Relaxed structures: R-3m BaNiF6(11-20) on Pnma GeSe(100)

3 cells of BaNiF6(11-20) on 5 of GeSe(100), with [2-201] along [02-1]; the film is strained by +2.0% and −2.2% in the plane and +0.2% along its normal. The learned potential PET-MAD placed the film on the substrate, for up to three pairs of terminations. DFT then relaxed up to 6 Å on each side of the interface, with the rest of the substrate held and the rest of the film rigid, and the same atoms of each slab alone.

The interface (15 Ba, 90 F, 50 Ge, 15 Ni and 50 Se atoms), relaxed in r2SCAN+rVV10:
220
Lattice="-7.5709 4.5711 0 -3.7854 -9.1422 0 0 0 57.6" pbc="T T F"
Ge -4.737 -6.323 6.587
Ge -8.523 -1.752 6.587
Ge -4.737 -1.752 6.587
Ge -0.952 -1.752 6.587
Ge -4.738 2.819 6.587
Se -10.413 -4.606 6.799
Se -6.628 -4.606 6.799
Se -2.842 -4.606 6.799
Se -6.628 -0.035 6.799
Se -2.842 -0.035 6.799
Se -4.734 -6.88 9.06
Se -8.519 -2.309 9.06
Se -4.734 -2.309 9.06
Se -8.519 2.262 9.06
Se -4.734 2.262 9.06
Ge -10.412 -4.019 9.276
Ge -6.627 -4.019 9.276
Ge -2.841 -4.019 9.276
Ge -6.627 0.552 9.276
Ge -2.841 0.552 9.276
Ge -8.517 -5.103 12.103
Ge -4.732 -5.103 12.103
Ge -8.517 -0.531 12.103
Ge -4.732 -0.531 12.103
Ge -0.946 -0.531 12.103
Se -6.624 -6.805 12.371
Se -2.839 -6.805 12.371
Se -6.624 -2.234 12.371
Se -2.839 -2.234 12.371
Se -6.625 2.337 12.371
Se -8.517 -4.519 14.6
Se -4.732 -4.519 14.6
Se -8.517 0.052 14.6
Se -4.732 0.052 14.6
Se -0.946 0.052 14.6
Ge -6.625 -7.388 14.868
Ge -10.41 -2.817 14.868
Ge -6.624 -2.817 14.868
Ge -2.839 -2.817 14.868
Ge -6.624 1.754 14.868
Ge -4.732 -6.325 17.556
Ge -8.517 -1.754 17.556
Ge -4.732 -1.754 17.556
Ge -0.946 -1.754 17.556
Ge -4.732 2.817 17.556
Se -10.41 -4.623 17.823
Se -6.624 -4.623 17.823
Se -2.839 -4.623 17.823
Se -6.625 -0.052 17.823
Se -2.839 -0.052 17.823
Se -4.732 -6.908 20.052
Se -8.517 -2.337 20.052
Se -4.732 -2.337 20.052
Se -8.517 2.234 20.052
Se -4.732 2.234 20.052
Ge -10.41 -4.04 20.32
Ge -6.624 -4.04 20.32
Ge -2.839 -4.04 20.32
Ge -6.625 0.531 20.32
Ge -2.839 0.531 20.32
Ge -8.517 -5.103 23.008
Ge -4.732 -5.103 23.008
Ge -8.517 -0.531 23.008
Ge -4.732 -0.531 23.008
Ge -0.946 -0.531 23.008
Se -6.624 -6.805 23.276
Se -2.839 -6.805 23.276
Se -6.624 -2.234 23.276
Se -2.839 -2.234 23.276
Se -6.625 2.337 23.276
Se -8.517 -4.519 25.504
Se -4.732 -4.519 25.504
Se -8.517 0.052 25.504
Se -4.732 0.052 25.504
Se -0.946 0.052 25.504
Ge -6.625 -7.388 25.772
Ge -10.41 -2.817 25.772
Ge -6.624 -2.817 25.772
Ge -2.839 -2.817 25.772
Ge -6.624 1.754 25.772
Ge -4.829 -1.562 28.408
Ge -4.796 -6.216 28.543
Ge -0.924 -1.565 28.574
Se -2.871 0.127 28.616
Ge -4.873 2.914 28.6
Se -6.725 -4.483 28.737
Se -10.441 -4.504 28.783
Se -2.799 -4.582 28.876
Ge -8.459 -1.782 28.882
Se -6.687 -0.021 28.886
Se -4.848 -2.148 30.931
Se -4.798 -6.641 30.953
Ge -2.836 -3.373 30.964
Se -0.925 -2.074 31.097
Ge -2.769 0.739 31.093
Se -4.643 2.458 31.087
Ge -6.614 -4.127 31.269
Se -8.409 -2.226 31.375
Ge -10.389 -3.705 32.081
F -2.87 -4.379 32.409
Ge -6.006 0.683 32.479
F -3.492 -7.151 33.536
F -4.402 0.426 33.468
F -9.186 -4.346 33.578
F -6.43 2.082 33.636
F -5.003 -2.229 33.796
F -5.173 -5.364 34.353
Ni -3.402 -5.61 34.635
F -9.179 -1.167 34.679
F -6.471 -0.505 34.817
F -7.638 4.012 34.807
F -2.878 -1.225 34.881
F -7.926 -5.923 34.993
Ni -9.668 -5.506 34.99
Ni -4.682 -0.941 34.986
Ba -5.905 -7.779 35.305
Ba -7.119 -3.215 35.275
Ba -8.524 1.406 35.351
F -3.338 -4.105 35.575
F -3.761 -6.704 36.209
F -9.364 -4.104 36.223
F -4.411 0.378 36.15
F -6.266 2.461 36.283
F -5.012 -2.125 36.388
F -6.877 -6.716 37.495
F -6.23 -4.257 37.475
F -8.13 -2.122 37.463
F -1.892 -2.138 37.495
F -7.5 0.335 37.487
F -1.219 0.326 37.488
Ni -6.581 -5.476 38.74
F -8.326 -5.114 38.7
Ba -10.368 -3.176 38.656
Ni -7.846 -0.899 38.736
Ni -1.556 -0.897 38.746
F -9.597 -0.523 38.65
F -3.301 -0.527 38.724
Ba -5.328 1.394 38.743
F -7.382 3.307 38.73
F -4.835 -5.829 38.754
Ba -4.093 -3.17 38.776
F -6.103 -1.252 38.771
F -6.883 -6.7 39.977
F -6.328 -4.252 39.994
F -8.145 -2.128 39.977
F -1.836 -2.128 39.977
F -7.589 0.319 39.994
F -1.28 0.319 39.994
F -3.735 -6.687 41.109
F -9.483 -4.231 41.124
F -3.174 -4.231 41.124
F -4.997 -2.116 41.109
F -4.436 0.34 41.124
F -6.258 2.455 41.109
Ba -5.979 -7.752 42.365
F -8.017 -5.826 42.359
Ni -9.762 -5.467 42.365
Ni -3.453 -5.467 42.365
F -5.199 -5.109 42.37
Ba -7.241 -3.181 42.365
F -9.279 -1.255 42.359
F -2.97 -1.255 42.359
Ni -4.715 -0.896 42.365
F -6.461 -0.538 42.37
Ba -8.503 1.39 42.365
F -7.723 4.033 42.37
F -3.728 -6.7 43.61
F -9.482 -4.252 43.626
F -3.173 -4.252 43.626
F -4.99 -2.128 43.61
F -4.435 0.319 43.626
F -6.252 2.443 43.61
F -6.889 -6.687 44.741
F -8.151 -2.116 44.741
F -1.842 -2.116 44.741
F -6.329 -4.231 44.756
F -7.59 0.34 44.756
F -1.281 0.34 44.756
F -4.851 -5.791 46.041
Ni -6.617 -5.472 46.002
Ba -10.408 -3.17 46.017
Ba -4.098 -3.17 46.017
F -6.113 -1.22 46.041
Ni -7.879 -0.901 46.002
Ni -1.57 -0.901 46.002
Ba -5.36 1.401 46.017
F -7.374 3.351 46.041
F -8.374 -5.113 46.069
F -9.636 -0.542 46.069
F -3.326 -0.542 46.069
F -6.891 -6.723 47.213
F -6.307 -4.222 47.234
F -8.153 -2.152 47.213
F -1.844 -2.151 47.213
F -7.568 0.349 47.234
F -1.259 0.349 47.234
F -3.774 -6.644 48.401
F -9.49 -4.254 48.426
F -3.181 -4.254 48.426
F -5.036 -2.072 48.401
F -4.443 0.317 48.426
F -6.298 2.499 48.401
Ba -5.975 -7.746 49.589
Ba -7.236 -3.175 49.589
Ba -8.498 1.396 49.589
Ni -9.738 -5.456 49.747
Ni -3.429 -5.456 49.747
Ni -4.69 -0.885 49.747
F -7.961 -5.8 49.791
F -5.218 -5.132 49.805
F -9.222 -1.229 49.791
F -2.913 -1.229 49.791
F -6.479 -0.561 49.805
F -7.741 4.01 49.805
F -3.892 -6.69 50.938
F -5.153 -2.119 50.938
F -6.415 2.453 50.938
F -9.366 -4.244 50.958
F -3.057 -4.244 50.958
F -4.319 0.327 50.958

The strained slab of R-3m BaNiF6(11-20) alone (15 Ba, 90 F and 15 Ni atoms), relaxed in r2SCAN+rVV10:
120
Lattice="-7.5709 4.5711 0 -3.7854 -9.1422 0 0 0 30.72" pbc="T T F"
F -9.362 -4.252 6.85
F -3.765 -6.697 6.9
F -3.053 -4.252 6.856
F -5.025 -2.125 6.902
F -4.312 0.312 6.851
F -6.286 2.443 6.902
F -5.183 -5.057 8.036
F -6.446 -0.483 8.033
F -7.708 4.088 8.036
F -8 -5.833 8.131
Ni -9.745 -5.443 8.09
Ni -3.435 -5.444 8.092
F -9.261 -1.262 8.144
F -2.954 -1.263 8.129
Ni -4.699 -0.873 8.093
Ba -5.955 -7.736 8.209
Ba -7.215 -3.164 8.208
Ba -8.478 1.409 8.214
F -9.45 -4.188 9.339
F -3.148 -4.181 9.334
F -4.405 0.385 9.337
F -3.789 -6.631 9.387
F -5.048 -2.063 9.387
F -6.31 2.514 9.389
F -6.861 -6.685 10.531
F -6.284 -4.225 10.53
F -8.12 -2.115 10.532
F -1.813 -2.115 10.533
F -7.545 0.347 10.53
F -1.239 0.347 10.53
Ba -10.373 -3.163 11.736
Ba -4.066 -3.162 11.741
Ba -5.325 1.408 11.741
F -4.844 -5.795 11.792
Ni -6.584 -5.452 11.774
F -8.326 -5.104 11.753
F -6.106 -1.224 11.79
Ni -7.846 -0.881 11.774
Ni -1.537 -0.88 11.774
F -9.588 -0.533 11.755
F -3.28 -0.533 11.759
F -7.368 3.347 11.791
F -6.871 -6.68 13.007
F -6.316 -4.233 13.023
F -8.133 -2.109 13.007
F -1.824 -2.109 13.007
F -7.577 0.338 13.023
F -1.268 0.339 13.023
F -3.723 -6.667 14.139
F -4.985 -2.096 14.139
F -6.247 2.475 14.139
F -9.471 -4.211 14.154
F -3.162 -4.211 14.154
F -4.424 0.36 14.154
Ba -5.968 -7.733 15.395
F -8.005 -5.806 15.388
Ni -9.75 -5.447 15.395
Ni -3.441 -5.447 15.395
F -5.187 -5.089 15.4
Ba -7.229 -3.162 15.395
F -9.267 -1.235 15.388
F -2.958 -1.235 15.388
Ni -4.703 -0.876 15.395
F -6.449 -0.518 15.4
Ba -8.491 1.41 15.395
F -7.711 4.053 15.4
F -3.716 -6.68 16.639
F -4.978 -2.109 16.639
F -6.24 2.462 16.639
F -9.47 -4.233 16.656
F -3.161 -4.233 16.656
F -4.423 0.338 16.656
F -6.877 -6.667 17.771
F -6.317 -4.211 17.786
F -8.139 -2.096 17.771
F -1.83 -2.096 17.771
F -7.579 0.36 17.786
F -1.269 0.36 17.786
Ni -6.605 -5.453 19.032
Ba -10.396 -3.15 19.047
Ba -4.087 -3.15 19.047
Ni -7.867 -0.881 19.032
Ni -1.558 -0.881 19.032
Ba -5.348 1.421 19.047
F -4.839 -5.771 19.071
F -8.362 -5.093 19.099
F -6.101 -1.2 19.071
F -9.624 -0.522 19.099
F -3.315 -0.522 19.099
F -7.363 3.371 19.071
F -6.879 -6.703 20.243
F -8.141 -2.132 20.243
F -1.832 -2.132 20.243
F -6.295 -4.202 20.264
F -7.556 0.369 20.264
F -1.248 0.369 20.264
F -3.762 -6.624 21.431
F -5.024 -2.053 21.431
F -6.286 2.518 21.431
F -9.478 -4.234 21.456
F -3.169 -4.234 21.456
F -4.431 0.337 21.456
Ba -5.963 -7.726 22.618
Ba -7.225 -3.155 22.618
Ba -8.486 1.416 22.618
F -7.949 -5.78 22.82
Ni -9.726 -5.436 22.777
Ni -3.417 -5.436 22.777
F -5.206 -5.112 22.834
F -9.21 -1.209 22.82
F -2.901 -1.209 22.82
Ni -4.679 -0.865 22.777
F -6.468 -0.541 22.834
F -7.729 4.03 22.834
F -3.88 -6.67 23.967
F -9.354 -4.224 23.988
F -3.045 -4.224 23.988
F -5.141 -2.099 23.967
F -4.307 0.347 23.988
F -6.403 2.472 23.967
